Relaxed structures: C2/m MgMoO4(010) on Fd-3m Ge(111)

1 cell of MgMoO4(010) on 5 of Ge(111), with [001] along [1-21]; the film is strained by +3.5% and −2.3% in the plane and −0.7% along its normal. The learned potential PET-MAD placed the film on the substrate, for up to three pairs of terminations. DFT then relaxed up to 6 Å on each side of the interface, with the rest of the substrate held and the rest of the film rigid, and the same atoms of each slab alone.

The interface (70 Ge, 5 H, 16 Mg, 16 Mo and 64 O atoms), relaxed in r2SCAN+rVV10:
171
Lattice="0 6.9296 0 -10.002 -3.4648 0 0 0 57.6" pbc="T T F"
H -7.991 -2.309 6.835
H -9.992 1.156 6.835
H -5.991 1.156 6.835
H -1.99 1.156 6.835
H -3.99 4.621 6.835
Ge -7.993 -2.308 8.377
Ge -9.993 1.157 8.377
Ge -5.992 1.157 8.377
Ge -1.992 1.157 8.377
Ge -3.992 4.622 8.377
Ge -9.994 -1.153 9.156
Ge -5.993 -1.153 9.156
Ge -7.994 2.312 9.156
Ge -3.993 2.312 9.156
Ge -1.992 5.776 9.156
Ge -9.995 -1.154 11.601
Ge -5.994 -1.154 11.601
Ge -7.994 2.31 11.601
Ge -3.993 2.311 11.601
Ge -1.993 5.775 11.601
Ge -7.995 0 12.423
Ge -3.994 0 12.423
Ge -9.995 3.465 12.423
Ge -5.994 3.465 12.423
Ge -1.993 3.465 12.423
Ge -8.002 0 14.872
Ge -4.001 0 14.872
Ge 0 0 14.872
Ge -6.001 3.465 14.872
Ge -2 3.465 14.872
Ge -8.002 -2.31 15.689
Ge -6.001 1.155 15.689
Ge -2 1.155 15.689
Ge -4.001 4.62 15.689
Ge 0 4.62 15.689
Ge -8.002 -2.31 18.139
Ge -6.001 1.155 18.139
Ge -2 1.155 18.139
Ge -4.001 4.62 18.139
Ge 0 4.62 18.139
Ge -6.001 -1.155 18.956
Ge -8.002 2.31 18.956
Ge -4.001 2.31 18.956
Ge 0 2.31 18.956
Ge -2 5.775 18.956
Ge -6.001 -1.155 21.406
Ge -8.002 2.31 21.406
Ge -4.001 2.31 21.406
Ge 0 2.31 21.406
Ge -2 5.775 21.406
Ge -8.002 0 22.222
Ge -4.001 0 22.222
Ge 0 0 22.222
Ge -6.001 3.465 22.222
Ge -2 3.465 22.222
Ge -8.033 -0.018 24.685
Ge -3.988 0.009 24.664
Ge -0.008 -0.001 24.715
Ge -1.96 3.445 24.676
Ge -6.013 3.458 24.671
Ge -6.017 1.132 25.441
Ge -3.972 4.61 25.38
Ge -8.001 -2.315 25.551
Ge -9.999 1.152 25.565
Ge -2.009 1.162 25.574
Ge -3.81 4.736 27.793
Ge -6.183 1.239 27.891
Ge -8.009 -2.453 28.068
Ge -2.01 1.036 28.109
Ge -0.01 4.759 28.06
Ge -5.92 -1.164 28.446
Ge -9.997 -1.1 28.504
Ge -4.084 2.398 28.453
Ge -8.023 2.258 29.231
Ge -2.009 5.713 29.22
O -5.393 -1.155 30.376
O -4.696 2.64 30.388
Mg -5.091 0.747 30.997
Mo -5.052 4.2 31.376
O -3.613 0.422 32.218
O -6.54 4.032 32.273
O -6.342 1.056 32.433
O -3.625 4.353 32.37
O -8.177 -0.736 33.655
Mo -2.732 0.566 33.72
O -1.949 2.151 33.731
Mg -7.936 -2.727 33.777
Mo -7.419 0.855 33.793
O -8.564 2.251 33.823
Mg -2.179 4.146 33.81
O -1.584 6.108 33.843
O -9.655 -2.536 34.998
O -6.419 3.841 35.019
O -0.452 3.955 35.002
O -3.802 0.502 35.092
O -3.645 4.479 35.105
O -6.521 0.879 35.279
Mg -0.069 5.912 35.299
Mo -0.08 2.433 35.902
Mo -5.058 4.153 36.057
Mg -5.077 0.685 36.648
O -1.402 6.199 36.845
O -5.498 -1.271 36.927
O -8.686 -0.786 36.912
O -8.771 2.133 36.858
O -1.494 2.178 36.89
O -4.654 2.637 36.925
Mg -7.098 -1.108 38.277
O -3.643 0.482 38.28
O -6.508 0.899 38.278
Mo -7.785 2.23 38.28
Mg -3.058 2.488 38.283
O -7.035 3.817 38.28
O -3.121 4.492 38.28
Mo -2.369 6.08 38.279
O -8.663 -0.747 39.584
O -1.489 2.127 39.588
O -5.477 -1.276 39.657
O -8.746 2.123 39.727
O -4.683 2.657 39.66
O -1.409 6.188 39.726
Mg -5.077 0.689 39.918
Mo -0.074 2.423 40.565
Mo -5.079 4.156 40.57
Mg -0.075 5.888 41.218
O -3.747 0.396 41.411
O -6.41 0.991 41.407
O -9.684 -2.539 41.479
O -0.47 3.921 41.476
O -3.664 4.455 41.546
O -6.492 3.862 41.55
Mg -8.059 -2.709 42.859
O -8.122 -0.705 42.855
Mo -2.784 0.498 42.856
Mo -7.37 0.882 42.855
O -2.034 2.085 42.856
O -8.644 2.214 42.855
Mg -2.097 4.089 42.853
O -1.507 6.096 42.853
O -9.684 -2.54 44.235
O -6.49 3.859 44.164
O -0.476 3.922 44.233
O -3.662 4.45 44.16
O -3.757 0.408 44.286
O -6.394 0.971 44.283
Mg -0.077 5.887 44.493
Mo -0.08 2.424 45.119
Mo -5.075 4.156 45.152
Mg -5.078 0.689 45.83
O -8.729 2.246 45.978
O -1.431 6.069 45.975
O -5.5 -1.275 46.063
O -8.684 -0.72 46.097
O -1.48 2.103 46.093
O -4.658 2.655 46.063
Mg -7.201 -1.104 47.333
O -3.58 0.514 47.314
O -6.579 0.866 47.309
Mg -2.959 2.481 47.335
Mo -7.709 2.276 47.387
O -6.897 3.84 47.413
O -3.262 4.468 47.403
Mo -2.45 6.032 47.385
O -8.617 -1.041 48.797
O -1.54 2.417 48.794
O -8.645 2.177 48.86
O -1.514 6.124 48.858
Mo -0.079 2.421 49.782
Mg -0.078 5.886 50.142
O -0.046 0.892 50.711
O -0.119 3.949 50.711

The strained slab of C2/m MgMoO4(010) alone (16 Mg, 16 Mo and 64 O atoms), relaxed in r2SCAN+rVV10:
96
Lattice="0 6.9296 0 -10.002 -3.4648 0 0 0 33.6" pbc="T T F"
O -5.104 -1.255 6.653
O -5.038 2.634 6.652
Mg -5.068 0.69 7.22
Mo -5.069 4.154 7.592
O -3.623 0.481 8.501
O -6.496 0.901 8.519
O -6.522 4.148 8.587
O -3.615 4.159 8.585
Mg -7.931 -2.729 10.049
O -8.256 -0.739 10.002
Mo -2.704 0.555 9.987
Mo -7.434 0.824 9.992
O -1.881 2.117 10.01
O -8.555 2.236 10.043
Mg -2.208 4.107 10.049
O -1.584 6.072 10.045
O -9.657 -2.576 11.246
O -0.48 3.954 11.246
O -6.454 3.82 11.313
O -3.685 4.485 11.312
O -3.734 0.489 11.385
O -6.421 0.888 11.402
Mg -0.068 5.887 11.53
Mo -0.07 2.421 12.116
Mo -5.069 4.153 12.304
Mg -5.069 0.689 12.875
O -8.673 -0.789 13.124
O -8.749 2.118 13.077
O -1.468 2.167 13.126
O -1.391 6.192 13.075
O -5.496 -1.26 13.161
O -4.639 2.638 13.161
Mg -7.09 -1.108 14.504
O -3.635 0.481 14.507
O -6.5 0.899 14.504
Mo -7.777 2.23 14.507
Mg -3.05 2.488 14.51
O -7.027 3.817 14.507
O -3.113 4.492 14.506
Mo -2.361 6.079 14.506
O -8.655 -0.747 15.811
O -1.481 2.127 15.815
O -5.469 -1.276 15.884
O -4.675 2.657 15.887
O -8.738 2.122 15.954
O -1.401 6.187 15.953
Mg -5.069 0.689 16.145
Mo -0.066 2.423 16.791
Mo -5.071 4.156 16.797
Mg -0.067 5.888 17.444
O -3.739 0.396 17.638
O -6.402 0.99 17.634
O -9.676 -2.539 17.705
O -0.462 3.921 17.703
O -6.483 3.862 17.777
O -3.655 4.455 17.773
Mg -8.051 -2.709 19.085
O -8.114 -0.705 19.082
Mo -2.776 0.497 19.083
Mo -7.362 0.882 19.081
O -2.026 2.084 19.083
O -8.636 2.213 19.082
Mg -2.089 4.089 19.079
O -1.499 6.096 19.08
O -6.482 3.859 20.39
O -3.654 4.45 20.387
O -9.676 -2.541 20.462
O -3.749 0.408 20.513
O -6.386 0.97 20.51
O -0.468 3.921 20.459
Mg -0.069 5.886 20.72
Mo -0.072 2.423 21.345
Mo -5.067 4.155 21.379
Mg -5.07 0.689 22.056
O -8.721 2.245 22.205
O -1.423 6.068 22.201
O -5.492 -1.275 22.29
O -8.676 -0.721 22.324
O -1.472 2.102 22.32
O -4.65 2.654 22.29
O -3.572 0.514 23.541
O -6.571 0.865 23.535
Mg -7.193 -1.104 23.56
Mo -7.701 2.276 23.614
Mg -2.951 2.48 23.562
O -6.889 3.839 23.64
O -3.254 4.468 23.629
Mo -2.441 6.032 23.612
O -8.609 -1.042 25.024
O -1.532 2.417 25.021
O -8.637 2.176 25.087
O -1.506 6.123 25.085
Mo -0.071 2.42 26.008
Mg -0.07 5.886 26.369
O -0.038 0.891 26.938
O -0.111 3.948 26.938
